Relaxed point defects in Ni2Sn (P63/mmc)

Each is one defect in a periodic cell, named by the atoms that it adds and removes. Nearby atoms may have rearranged, and its site needn't be the most stable one. Unless it was free, the lattice is the bulk crystal's, which may come from another functional.

One interstitial C atom (CNi48Sn24), relaxed in r2SCAN with the lattice free:
73
Lattice="-4.226 -7.2974 5.2966 -8.5205 0.0762 -5.2453 4.3644 -7.3849 -5.308" pbc="T T T"
Ni -4.189 -7.307 -7.979
Sn -1.222 -8.977 -6.911
Ni -6.275 -6.029 -6.658
Ni -3.964 -9.494 -6.594
Sn -6.387 -8.559 -6.632
Ni -2.145 -6.373 -6.61
Sn -4.152 -4.74 -6.611
C -3.295 -7.791 -6.433
Ni -2 -10.958 -5.292
Ni 0.099 -7.341 -5.29
Ni -4.529 -7.123 -5.27
Ni -1.997 -3.71 -5.276
Ni -6.326 -3.574 -5.291
Ni -6.296 -10.927 -5.244
Ni -2.443 -8.272 -4.83
Sn -4.121 -2.463 -4.157
Sn -6.249 -13.381 -3.975
Sn -8.396 -9.755 -3.957
Ni 2.045 -8.853 -4.033
Ni -6.277 -8.505 -3.965
Sn 2.222 -6.32 -4.036
Ni -4.191 -4.914 -3.965
Ni -6.257 -1.188 -4.004
Ni -8.449 -12.227 -3.946
Ni -4.048 -12.239 -3.949
Sn -6.433 -6.032 -3.944
Sn -1.969 -6.041 -3.854
Ni 0.218 -4.883 -3.942
Sn -8.484 -2.334 -3.935
Sn -4.149 -9.789 -3.845
Ni -8.548 -4.852 -3.83
Sn -0.44 -9.445 -3.702
Ni -4.113 -7.339 -2.676
Ni -6.451 -3.719 -2.7
Ni -2.101 -11.058 -2.553
Ni -6.287 -11.01 -2.61
Ni -10.555 -10.911 -2.612
Ni -8.489 -7.241 -2.622
Ni 0.116 -7.212 -2.579
Ni -2.156 -3.6 -2.596
Ni -10.513 -3.564 -2.544
Sn 0.178 -12.251 -1.36
Ni -8.496 -9.568 -1.427
Sn -4.299 -4.894 -1.38
Sn -2.121 -1.136 -1.414
Ni -2.02 -13.369 -1.33
Sn -4.232 -12.273 -1.278
Ni -4.173 -9.818 -1.263
Ni -0.04 -9.802 -1.26
Sn -6.271 -8.52 -1.344
Sn -10.656 -8.439 -1.283
Ni -6.47 -6.067 -1.3
Ni -10.547 -5.986 -1.296
Ni -2.096 -6.037 -1.286
Sn 0.117 -4.907 -1.284
Ni -0.031 -2.457 -1.318
Sn -2.127 -8.487 -1.203
Sn -8.488 -4.665 -1.222
Ni -3.724 -2.706 -0.468
Ni -2.037 -11.016 0.03
Ni 0.022 -7.366 0.013
Ni -4.245 -7.296 -0.005
Ni -12.703 -7.231 0.005
Ni -8.463 -7.229 -0.016
Ni -1.81 -3.832 0.075
Ni -6.319 -8.398 1.288
Sn -2.183 -6.13 1.337
Sn -6.174 -5.932 1.311
Ni -4.095 -4.483 1.317
Sn -4.219 -9.723 1.362
Ni -2.007 -8.608 1.396
Ni -4.212 -7.266 2.633
Ni -8.362 -7.119 2.556
